Relaxed crystal structures

Ta7Nb (I4/mmm), relaxed in r2SCAN:
{"group": "I4/mmm", "cell": {"a": 4.674, "c": 13.217}, "sites": [["Ta", "2a", 0, 0, 0], ["Ta", "4e", 0, 0, 0.2485], ["Ta", "8g", 0, 0.5, 0.1247], ["Nb", "2b", 0, 0, 0.5]]}

Ta5Nb2 (I4/mmm), relaxed in r2SCAN:
{"group": "I4/mmm", "cell": {"a": 3.306, "c": 23.092}, "sites": [["Ta", "2a", 0, 0, 0], ["Ta", "4e", 0, 0, 0.1432], ["Ta", "4e", 0, 0, 0.4286], ["Nb", "4e", 0, 0, 0.2853]]}
